Relaxed crystal structures

NaAg2PO4 (I-42m), relaxed in r2SCAN:
{"group": "I-42m", "cell": {"a": 4.763, "c": 9.831}, "sites": [["Na", "2a", 0, 0, 0], ["Ag", "4d", 0, 0.5, 0.25], ["P", "2b", 0, 0, 0.5], ["O", "8i", 0.1889, 0.1889, 0.4105]]}

Li3BeO(PO4) (Pna21), relaxed in r2SCAN:
{"group": "Pna2_1", "cell": {"a": 5.101, "b": 15.142, "c": 4.63}, "sites": [["Li", "4a", 0.1706, -0.0011, 0.995], ["Li", "4a", 0.1619, 0.2036, 1.0052], ["Li", "4a", 0.1794, 0.6096, 0.9919], ["Be", "4a", 0.1715, 0.7915, 0.9907], ["P", "4a", 0.1708, 0.3982, 0.0034], ["O", "4a", 0.1947, 0.9845, 0.4105], ["O", "4a", 0.1305, 0.2146, 0.4187], ["O", "4a", 0.1962, 0.3892, 0.3365], ["O", "4a", 0.1195, 0.6011, 0.4174], ["O", "4a", 0.1937, 0.8177, 0.3618]]}

Li3BeO(PO4) (Pna21), relaxed in HSE06:
{"group": "Pna2_1", "cell": {"a": 5.101, "b": 15.15, "c": 4.638}, "sites": [["Li", "4a", 0.1711, -0.0011, 0.995], ["Li", "4a", 0.1621, 0.2036, 0.0061], ["Li", "4a", 0.1795, 0.61, 0.9925], ["Be", "4a", 0.1713, 0.7914, 0.99], ["P", "4a", 0.1714, 0.3981, 0.0025], ["O", "4a", 0.1945, 0.9841, 0.4103], ["O", "4a", 0.1305, 0.2147, 0.4186], ["O", "4a", 0.1971, 0.389, 0.3342], ["O", "4a", 0.1183, 0.6011, 0.4174], ["O", "4a", 0.1937, 0.8178, 0.3608]]}

Li3BeO(PO4) (P21), relaxed in r2SCAN:
{"group": "P2_1", "cell": {"a": 4.933, "b": 4.793, "c": 7.973, "beta": 107.5}, "sites": [["Li", "2a", 0.175, 0.9878, 0.9943], ["Li", "2a", 0.3524, 0.9807, 0.4086], ["Li", "2a", 0.7764, 0.98, 0.2157], ["Be", "2a", 0.9816, 0.0039, 0.5831], ["P", "2a", 0.5819, -0.0002, 0.7963], ["O", "2a", 0.59, 0.3194, 0.7984], ["O", "2a", 0.275, 0.8976, 0.7779], ["O", "2a", 0.6731, 0.8925, 0.6367], ["O", "2a", 0.7869, 0.8868, 0.9683], ["O", "2a", 0.0133, 0.8283, 0.4263]]}

Li3MgO(PO4) (Pna21), relaxed in r2SCAN:
{"group": "Pna2_1", "cell": {"a": 5.442, "b": 15.663, "c": 4.809}, "sites": [["Li", "4a", 0.171, 0.004, 0.995], ["Li", "4a", 0.1842, 0.1947, 0.0126], ["Li", "4a", 0.1613, 0.5969, 0.9913], ["Mg", "4a", 0.1588, 0.7987, 0.987], ["P", "4a", 0.1728, 0.4029, 0.0034], ["O", "4a", 0.1837, 0.9815, 0.3984], ["O", "4a", 0.1782, 0.1953, 0.4024], ["O", "4a", 0.1786, 0.4029, 0.3262], ["O", "4a", 0.0949, 0.5958, 0.4017], ["O", "4a", 0.1975, 0.82, 0.4012]]}

Li7AlO2(PO4)2 (P21), relaxed in r2SCAN:
{"group": "P2_1", "cell": {"a": 15.432, "b": 4.746, "c": 5.371, "beta": 90.69}, "sites": [["Li", "2a", 0.0024, 0.9972, 0.1668], ["Li", "2a", 0.2062, 0.0148, 0.1934], ["Li", "2a", 0.5985, 0.9928, 0.1623], ["Li", "2a", 0.4998, 0.995, 0.6716], ["Li", "2a", 0.3143, 0.0121, 0.6542], ["Li", "2a", 0.898, 0.9947, 0.667], ["Li", "2a", 0.6998, 0.9921, 0.6644], ["Al", "2a", 0.7934, 0.9869, 0.1563], ["P", "2a", 0.4013, 0.0084, 0.1695], ["P", "2a", 0.0986, -0.0022, 0.6724], ["O", "2a", 0.9833, 0.4104, 0.1873], ["O", "2a", 0.1936, 0.4055, 0.1483], ["O", "2a", 0.4009, 0.3325, 0.1729], ["O", "2a", 0.5985, 0.4035, 0.1032], ["O", "2a", 0.8208, 0.3658, 0.1968], ["O", "2a", 0.5177, 0.4018, 0.6865], ["O", "2a", 0.2942, 0.4033, 0.6754], ["O", "2a", 0.1073, 0.3265, 0.6873], ["O", "2a", 0.9052, 0.4077, 0.6], ["O", "2a", 0.6815, 0.4014, 0.6987]]}

Na3MgO(PO4) (Pna21), relaxed in r2SCAN:
{"group": "Pna2_1", "cell": {"a": 6.012, "b": 17.373, "c": 4.998}, "sites": [["Na", "4a", 0.1738, 0.0037, 0.993], ["Na", "4a", 0.1759, 0.2014, -0.0118], ["Na", "4a", 0.15, 0.6022, 0.9895], ["Mg", "4a", 0.1634, 0.7976, 1.0064], ["P", "4a", 0.1824, 0.4001, 0.0259], ["O", "4a", 0.2024, 0.9763, 0.4468], ["O", "4a", 0.1508, 0.2093, 0.46], ["O", "4a", 0.2061, 0.3906, 0.3334], ["O", "4a", 0.0665, 0.5987, 0.4533], ["O", "4a", 0.2, 0.8305, 0.3932]]}

Na3ZnO(PO4) (Pna21), relaxed in r2SCAN:
{"group": "Pna2_1", "cell": {"a": 5.997, "b": 17.26, "c": 5.023}, "sites": [["Na", "4a", 0.1719, 0.0003, 0.994], ["Na", "4a", 0.1651, 0.1997, 0.9805], ["Na", "4a", 0.1516, 0.5985, 0.9909], ["Zn", "4a", 0.1683, 0.7915, -0.0045], ["P", "4a", 0.177, 0.3979, 0.023], ["O", "4a", 0.2, 0.9733, 0.4445], ["O", "4a", 0.1439, 0.2046, 0.455], ["O", "4a", 0.1978, 0.3887, 0.3302], ["O", "4a", 0.0721, 0.5975, 0.4495], ["O", "4a", 0.2114, 0.8264, 0.3938]]}

Na3CdO(PO4) (Pna21), relaxed in r2SCAN:
{"group": "Pna2_1", "cell": {"a": 6.338, "b": 16.109, "c": 5.039}, "sites": [["Na", "4a", 0.0845, -0.054, 0.994], ["Na", "4a", 0.149, 0.1607, 0.9622], ["Na", "4a", 0.1111, 0.5584, 0.9722], ["Cd", "4a", 0.1085, 0.753, 0.974], ["P", "4a", 0.1769, 0.3802, 0.0178], ["O", "4a", 0.1423, 0.9446, 0.471], ["O", "4a", 0.1483, 0.1642, 0.4496], ["O", "4a", 0.1584, 0.3641, 0.3211], ["O", "4a", 0.0326, 0.5817, 0.4204], ["O", "4a", 0.2634, 0.7978, 0.3831]]}

Na3ZnO(PO4) (Pna21), relaxed in HSE06:
{"group": "Pna2_1", "cell": {"a": 5.996, "b": 17.315, "c": 5.084}, "sites": [["Na", "4a", 0.1733, 0.0003, 0.994], ["Na", "4a", 0.1671, 0.2001, 0.9813], ["Na", "4a", 0.1507, 0.5994, 0.9902], ["Zn", "4a", 0.1673, 0.7927, 0.9934], ["P", "4a", 0.1782, 0.3984, 0.0182], ["O", "4a", 0.2004, 0.9735, 0.44], ["O", "4a", 0.1457, 0.2056, 0.4512], ["O", "4a", 0.1993, 0.3892, 0.321], ["O", "4a", 0.0704, 0.5976, 0.4453], ["O", "4a", 0.2097, 0.8275, 0.3895]]}

Na3ZnO(PO4) (P21), relaxed in r2SCAN:
{"group": "P2_1", "cell": {"a": 16.938, "b": 5.482, "c": 5.69, "beta": 90.56}, "sites": [["Zn", "2a", 0.9052, 0, 0.6947], ["Zn", "2a", 1.0041, -0.0233, 0.1555], ["Na", "2a", 0.0915, -0.0159, 0.6761], ["Na", "2a", 0.1986, 0.9807, 0.1582], ["Na", "2a", 0.2967, 0.9847, 0.6786], ["Na", "2a", 0.5005, 0.9905, 0.6838], ["Na", "2a", 0.6035, 0.9853, 0.1579], ["Na", "2a", 0.7084, 0.9872, 0.6864], ["P", "2a", 0.3995, -0.0072, 0.1788], ["P", "2a", 0.8074, -0.007, 0.1877], ["O", "2a", 0.3955, 0.2745, 0.1863], ["O", "2a", 0.3988, 0.9037, 0.9206], ["O", "2a", 0.3265, 0.8876, 0.3062], ["O", "2a", 0.4767, 0.906, 0.3012], ["O", "2a", 0.8041, 0.2715, 0.1839], ["O", "2a", 0.8122, 0.8937, 0.9308], ["O", "2a", 0.7324, 0.8896, 0.3038], ["O", "2a", 0.882, 0.9035, 0.3313], ["O", "2a", 0.9099, 0.3387, 0.6789], ["O", "2a", 0.0138, 0.3249, 0.1477]]}

Na3ZnO(PO4) (P21/c), relaxed in r2SCAN:
{"group": "P2_1/c", "cell": {"a": 5.011, "b": 17.291, "c": 6.008, "beta": 90.29}, "sites": [["Na", "4e", 0.734, 0.001, 0.1721], ["Na", "4e", 0.7605, 0.2001, 0.1661], ["Na", "4e", 0.2674, 0.401, 0.8501], ["Zn", "4e", 0.276, 0.2085, 0.8333], ["P", "4e", 0.8032, 0.3978, 0.1778], ["O", "4e", 0.7247, 0.0266, 0.7985], ["O", "4e", 0.236, 0.2049, 0.1448], ["O", "4e", 0.1112, 0.3887, 0.1997], ["O", "4e", 0.7306, 0.4016, 0.9285], ["O", "4e", 0.6742, 0.1733, 0.7904]]}
